Relaxed structures: ZnO/Mg0.25Cd0.25Zn0.5O on ZnO(10−10)

Each layer is strained to the substrate's lattice, and an alloy is one quasirandom cell.

Bulk Mg0.25Cd0.25Zn0.5O, strained in its (10-10) plane (4 Cd, 4 Mg, 16 O and 8 Zn atoms), relaxed in r2SCAN+rVV10:
32
Lattice="10.428 0 0 0 6.456 0 0 -3.228 5.9478" pbc="T T T"
O 0.691 1.529 0.868
Zn 3.86 1.604 0.926
O 5.806 1.722 0.878
Zn 9.129 1.656 0.946
O 5.88 4.727 0.899
Zn 3.93 4.831 0.96
Zn 9.037 4.808 0.972
O 0.566 4.932 1.055
O 8.611 0.029 1.882
Mg 6.476 3.206 1.945
Mg 1.308 0.01 1.95
O 3.31 -0.015 1.973
Cd 6.445 0.017 2.022
O 3.474 3.221 2.033
O 8.467 3.209 2.026
Cd 1.28 3.204 2.103
O 0.904 -0.097 3.84
Zn 3.839 -0.039 3.927
Zn 4.018 3.244 3.949
O 5.998 3.23 3.884
Cd 9.138 -0.003 3.962
Mg 8.926 3.248 3.984
O 5.814 -0.018 4.077
O 0.438 3.378 4.056
O 3.282 -1.664 4.961
Mg 1.31 -1.62 4.968
Zn 6.441 -1.627 5
O 3.5 1.627 4.968
Zn 6.427 1.615 4.987
Cd 1.314 1.664 5.012
O 8.395 -1.686 5.085
O 8.407 1.704 5.067

A superlattice of the two layers (8 Cd, 8 Mg, 64 O and 48 Zn atoms), relaxed in r2SCAN:
128
Lattice="10.428 0 0 0 6.456 0 0 0 23.0794" pbc="T T T"
Zn 3.853 1.613 0.848
O 0.678 1.644 0.867
O 5.821 1.6 0.912
Zn 9.112 1.604 0.921
Zn 3.919 4.853 0.897
O 5.888 4.86 0.932
Zn 9.021 4.869 0.952
O 0.559 4.85 1.119
O 3.237 0.005 1.822
O 3.254 3.235 1.813
Zn 6.487 3.21 1.837
Zn 1.256 0.049 1.899
Zn 6.495 0.024 1.876
O 8.462 0.035 1.909
Zn 1.273 3.212 1.908
O 8.46 3.212 1.861
Zn 3.882 0.017 3.701
O 5.854 0.015 3.73
Zn 3.892 3.241 3.697
O 5.865 3.239 3.708
Zn 9.098 3.239 3.727
O 0.655 0.033 3.763
Zn 9.107 0.021 3.759
O 0.648 3.229 3.761
O 3.265 4.853 4.648
Zn 1.296 1.635 4.698
O 3.271 1.631 4.655
Zn 6.495 1.63 4.66
O 8.469 1.635 4.681
Zn 1.287 4.857 4.662
Zn 6.496 4.854 4.651
O 8.473 4.853 4.668
O 0.654 1.625 6.546
Zn 3.897 1.623 6.532
O 5.87 1.615 6.523
Zn 9.106 1.619 6.542
O 0.659 4.848 6.525
Zn 3.895 4.849 6.525
O 5.869 4.855 6.516
Zn 9.108 4.86 6.533
Zn 6.504 3.237 7.44
Zn 1.295 0.005 7.452
O 3.274 0.006 7.482
Zn 6.498 0.005 7.471
O 8.475 0.007 7.483
Zn 1.292 3.24 7.466
O 3.267 3.236 7.477
O 8.479 3.241 7.46
O 0.664 3.217 9.328
O 5.861 3.223 9.289
Zn 9.114 3.225 9.318
O 0.652 6.455 9.298
O 5.873 6.454 9.341
Zn 3.894 3.217 9.354
Zn 3.898 6.452 9.359
Zn 9.105 6.452 9.358
Zn 1.29 4.847 10.232
Zn 1.283 1.595 10.256
O 3.265 1.608 10.324
Zn 6.5 1.631 10.255
O 8.48 1.626 10.276
O 3.271 4.833 10.314
Zn 6.497 4.817 10.253
O 8.474 4.821 10.272
O 0.659 1.503 12.105
O 5.857 1.732 12.092
Zn 9.117 1.654 12.139
O 5.855 4.699 12.088
Zn 9.119 4.774 12.132
O 0.654 4.937 12.063
Zn 3.904 1.609 12.192
Zn 3.902 4.818 12.181
O 8.612 6.44 13.011
Mg 1.336 6.431 13.09
Cd 1.288 3.234 13.224
Mg 6.491 3.217 13.158
O 8.482 3.216 13.214
O 3.331 6.44 13.197
Cd 6.443 6.442 13.202
O 3.48 3.217 13.274
O 0.897 6.317 14.977
O 6.009 3.218 15.087
Zn 3.859 6.415 15.132
Cd 9.134 6.431 15.103
Zn 4.025 3.239 15.169
Mg 8.956 3.234 15.162
O 0.464 3.366 15.201
O 5.839 6.424 15.271
Cd 1.306 1.629 16.15
Mg 1.315 4.82 16.133
O 3.497 1.616 16.164
Zn 6.452 1.601 16.175
O 8.435 1.686 16.229
O 3.285 4.794 16.156
Zn 6.461 4.812 16.198
O 8.417 4.753 16.257
O 5.902 1.501 18.039
O 0.704 4.752 17.984
O 5.827 4.939 18.026
Zn 3.946 1.593 18.086
Zn 9.055 1.581 18.087
Zn 3.875 4.825 18.052
Zn 9.144 4.868 18.069
O 0.587 1.7 18.162
O 8.618 3.246 19.012
Mg 1.316 3.235 19.065
O 3.317 3.207 19.088
O 3.467 6.442 19.134
Mg 6.498 6.433 19.068
O 8.487 6.432 19.14
Cd 6.452 3.237 19.187
Cd 1.275 6.428 19.234
Zn 4.018 0.022 21.033
O 6 0.003 20.994
O 0.904 3.151 20.96
Zn 3.844 3.201 21.025
Mg 8.949 0.015 21.082
Cd 9.141 3.221 21.101
O 0.457 0.147 21.208
O 5.824 3.213 21.255
O 3.281 1.571 22.025
O 3.497 4.866 22.039
Mg 1.316 1.63 22.087
Zn 6.445 1.58 22.134
Zn 6.434 4.868 22.123
O 8.396 1.514 22.185
Cd 1.316 4.889 22.185
O 8.414 4.951 22.173
